Relaxed structures: P-3m1 CaMg2As2(0001) on C2/c GdNbO4(010)

5 cells of CaMg2As2(0001) on 3 of GdNbO4(010), with [1-100] along [102]; the film is strained by +2.8% and −3.0% in the plane and +0.2% along its normal. The learned potential PET-MAD placed the film on the substrate, for up to three pairs of terminations. DFT then relaxed up to 6 Å on each side of the interface, with the rest of the substrate held and the rest of the film rigid, and the same atoms of each slab alone.

The interface (30 As, 15 Ca, 24 Gd, 30 Mg, 24 Nb and 96 O atoms), relaxed in r2SCAN+rVV10:
219
Lattice="5.4927 5.3099 0 -9.7922 5.3099 0 0 0 56" pbc="T T F"
O -4.947 4.219 6.85
O 0.148 4.219 6.85
O -6.989 6.413 6.849
O -1.894 6.413 6.849
O 3.201 6.413 6.849
O -4.549 9.529 6.85
Gd -3.622 2.656 7.836
Gd 1.473 2.656 7.836
Gd -3.224 7.966 7.836
Nb -5.971 5.312 7.895
Nb -0.876 5.312 7.895
Nb 4.219 5.312 7.895
O -0.046 1.275 8.716
O -7.194 4.035 8.711
O -2.099 4.035 8.711
O 2.996 4.035 8.711
O -4.743 6.585 8.716
O 0.352 6.585 8.716
O -4.59 3.988 9.527
O 0.505 3.988 9.527
O -7.348 6.632 9.526
O -2.253 6.632 9.526
O 2.842 6.632 9.526
O -4.192 9.298 9.527
Nb -8.519 5.311 10.298
Nb -3.424 5.311 10.298
Nb 1.671 5.312 10.298
Gd -1.073 2.656 10.54
Gd -5.771 7.965 10.54
Gd -0.675 7.966 10.54
O 0.057 0.846 11.416
O -7.301 4.465 11.413
O -2.206 4.465 11.413
O 2.889 4.465 11.413
O -4.641 6.155 11.416
O 0.454 6.156 11.416
O -2.429 1.815 12.29
O -4.816 3.495 12.29
O 0.279 3.495 12.29
O -7.126 7.125 12.29
O -2.031 7.125 12.29
O -4.418 8.805 12.29
Gd -5.971 5.31 13.185
Gd -0.876 5.31 13.185
Gd 4.219 5.31 13.185
Nb -3.622 2.655 13.432
Nb 1.473 2.655 13.432
Nb -3.225 7.965 13.432
O 0.322 1.356 14.253
O -2.472 3.954 14.253
O 2.623 3.954 14.253
O -4.375 6.666 14.253
O 0.72 6.666 14.253
O -2.074 9.264 14.253
O -2.226 1.356 14.957
O -5.019 3.954 14.957
O 0.076 3.954 14.957
O -6.923 6.665 14.957
O -1.828 6.666 14.957
O -4.621 9.264 14.957
Nb -1.075 2.655 15.778
Nb -5.772 7.965 15.778
Nb -0.677 7.965 15.778
Gd -8.518 5.31 16.025
Gd -3.424 5.31 16.025
Gd 1.671 5.31 16.025
O 0.119 1.815 16.92
O -2.268 3.495 16.92
O 2.826 3.495 16.92
O -4.579 7.125 16.92
O 0.517 7.125 16.92
O -1.871 8.805 16.92
O -4.777 4.47 17.797
O 0.318 4.47 17.797
O -7.165 6.15 17.797
O -2.07 6.15 17.797
O 3.025 6.15 17.797
O -4.38 9.78 17.797
Gd -3.622 2.655 18.692
Gd 1.473 2.655 18.692
Gd -3.225 7.965 18.692
Nb -5.971 5.31 18.939
Nb -0.876 5.31 18.939
Nb 4.219 5.31 18.939
O -0.123 1.299 19.76
O -7.122 4.01 19.76
O -2.027 4.011 19.76
O 3.068 4.011 19.76
O -4.82 6.609 19.76
O 0.275 6.609 19.76
O -4.574 4.011 20.465
O 0.521 4.011 20.465
O -7.368 6.609 20.465
O -2.273 6.609 20.465
O 2.822 6.609 20.465
O -4.176 9.321 20.465
Nb -8.518 5.31 21.286
Nb -3.424 5.31 21.286
Nb 1.671 5.31 21.286
Gd -1.075 2.655 21.532
Gd -5.772 7.965 21.532
Gd -0.677 7.965 21.532
O 0.08 0.84 22.427
O -7.325 4.47 22.427
O -2.23 4.47 22.427
O 2.865 4.47 22.427
O -4.617 6.15 22.427
O 0.478 6.15 22.427
O -2.436 1.804 23.326
O -4.826 3.493 23.33
O 0.289 3.5 23.301
O -7.122 7.118 23.332
O -2.014 7.128 23.311
O -4.397 8.831 23.287
Gd -5.984 5.305 24.212
Gd -0.86 5.321 24.195
Gd 4.224 5.314 24.208
Nb -3.198 8.005 24.434
Nb -3.638 2.637 24.465
Nb 1.465 2.659 24.46
O -2.425 3.946 25.219
O -4.405 6.693 25.193
O 0.28 1.385 25.267
O 2.686 3.921 25.26
O 0.671 6.68 25.277
O -2.001 9.237 25.277
O -4.497 9.303 25.935
O -4.918 3.93 26.039
O 0.193 3.976 25.954
O -1.888 6.686 26.022
O -2.34 1.373 26.051
O -6.989 6.622 26.06
Nb -1.121 2.748 26.722
Nb -5.681 7.932 26.691
Nb -0.653 7.955 26.818
Gd -3.416 5.347 26.98
Gd 1.708 5.211 27.085
Gd -8.596 5.343 27.107
O -1.998 3.854 27.845
O -4.572 7.071 27.815
O -0.105 1.768 27.914
O 3.193 3.673 27.898
O -1.641 9.032 27.948
O 0.368 6.91 27.956
Mg -0.529 2.117 29.886
Mg -6.212 8.498 29.852
Mg 0.635 6.541 29.991
Mg -1.91 9.303 29.979
As 1.198 4.026 30.485
Mg -3.404 5.184 30.497
As -4.29 10.206 30.453
As -5.804 5.953 30.664
As -2.905 2.719 30.853
As -1.651 6.961 30.953
Ca 3.082 5.596 32.44
Ca -8.053 6.637 32.448
Ca -3.946 7.806 32.53
Ca -5.265 3.425 32.636
Ca -0.989 4.508 32.567
As -0.557 2.043 34.288
As -7.563 4.19 34.317
As -3.396 5.241 34.298
As 0.779 6.291 34.331
As -6.228 8.437 34.278
Mg -2.943 2.77 35.124
Mg 1.213 3.832 35.124
Mg -5.761 5.956 35.124
Mg -1.606 7.018 35.124
Mg -4.424 10.204 35.124
Mg -0.562 2.051 37.023
Mg -7.536 4.175 37.023
Mg -3.381 5.237 37.023
Mg 0.775 6.299 37.023
Mg -6.199 8.423 37.023
As -2.928 2.766 37.846
As 1.228 3.828 37.846
As -5.746 5.952 37.846
As -1.59 7.014 37.846
As -4.409 10.2 37.846
Ca -5.24 3.472 39.633
Ca -1.084 4.534 39.633
Ca 3.071 5.596 39.633
Ca -8.058 6.658 39.633
Ca -3.902 7.72 39.633
As -0.577 2.056 41.419
As -7.551 4.18 41.419
As -3.396 5.242 41.419
As 0.76 6.304 41.419
As -6.214 8.428 41.419
Mg -2.943 2.77 42.242
Mg 1.213 3.832 42.242
Mg -5.761 5.956 42.242
Mg -1.606 7.018 42.242
Mg -4.424 10.204 42.242
Mg -0.562 2.051 44.14
Mg -7.536 4.175 44.14
Mg -3.381 5.237 44.14
Mg 0.775 6.299 44.14
Mg -6.199 8.423 44.14
As -2.929 2.765 44.963
As 1.227 3.827 44.963
As -5.747 5.951 44.963
As -1.591 7.013 44.963
As -4.41 10.199 44.963
Ca -5.24 3.477 46.718
Ca -1.084 4.539 46.718
Ca 3.071 5.601 46.718
Ca -8.058 6.663 46.718
Ca -3.902 7.725 46.718
As -0.562 2.055 48.561
As -7.536 4.179 48.561
As -3.381 5.242 48.561
As 0.775 6.304 48.561
As -6.199 8.427 48.561
Mg -2.93 2.772 49.181
Mg 1.225 3.834 49.181
Mg -5.749 5.957 49.181
Mg -1.593 7.019 49.181
Mg -4.411 10.205 49.181

The strained slab of P-3m1 CaMg2As2(0001) alone (30 As, 15 Ca and 30 Mg atoms), relaxed in r2SCAN+rVV10:
75
Lattice="5.4927 5.3099 0 -9.7922 5.3099 0 0 0 33.6" pbc="T T F"
Mg -0.539 2.081 7.25
Mg -7.513 4.206 7.251
Mg -3.359 5.27 7.25
Mg 0.799 6.33 7.253
Mg -6.177 8.455 7.254
As -2.904 2.796 7.876
As 1.25 3.856 7.879
As -5.722 5.981 7.879
As -1.567 7.043 7.878
As -4.385 10.229 7.884
Ca -5.191 3.499 9.719
Ca -1.036 4.562 9.716
Ca 3.122 5.626 9.72
Ca -8.009 6.684 9.717
Ca -3.854 7.746 9.719
As -0.532 2.081 11.473
As -7.505 4.205 11.473
As -3.35 5.267 11.473
As 0.805 6.329 11.474
As -6.169 8.452 11.473
Mg -2.898 2.796 12.294
Mg 1.258 3.858 12.294
Mg -5.716 5.982 12.294
Mg -1.561 7.044 12.294
Mg -4.379 10.23 12.294
Mg -0.517 2.077 14.192
Mg -7.491 4.201 14.192
Mg -3.336 5.263 14.192
Mg 0.82 6.325 14.192
Mg -6.154 8.449 14.192
As -2.883 2.791 15.016
As 1.273 3.853 15.016
As -5.701 5.977 15.016
As -1.545 7.039 15.016
As -4.364 10.225 15.016
Ca -5.195 3.498 16.802
Ca -1.039 4.56 16.802
Ca 3.116 5.621 16.802
Ca -8.013 6.683 16.802
Ca -3.858 7.745 16.802
As -0.532 2.082 18.589
As -7.506 4.205 18.589
As -3.351 5.268 18.589
As 0.805 6.33 18.589
As -6.169 8.454 18.589
Mg -2.898 2.796 19.411
Mg 1.258 3.858 19.411
Mg -5.716 5.982 19.411
Mg -1.561 7.044 19.411
Mg -4.379 10.23 19.411
Mg -0.517 2.077 21.309
Mg -7.491 4.201 21.309
Mg -3.336 5.263 21.309
Mg 0.82 6.325 21.309
Mg -6.154 8.449 21.309
As -2.884 2.791 22.133
As 1.272 3.853 22.133
As -5.702 5.977 22.133
As -1.546 7.039 22.133
As -4.365 10.225 22.133
Ca -5.195 3.503 23.887
Ca -1.039 4.565 23.887
Ca 3.116 5.627 23.887
Ca -8.013 6.689 23.887
Ca -3.858 7.751 23.887
As -0.517 2.081 25.731
As -7.491 4.205 25.731
As -3.336 5.267 25.731
As 0.82 6.329 25.731
As -6.154 8.453 25.731
Mg -2.885 2.797 26.35
Mg 1.27 3.859 26.35
Mg -5.704 5.983 26.35
Mg -1.548 7.045 26.35
Mg -4.366 10.231 26.35
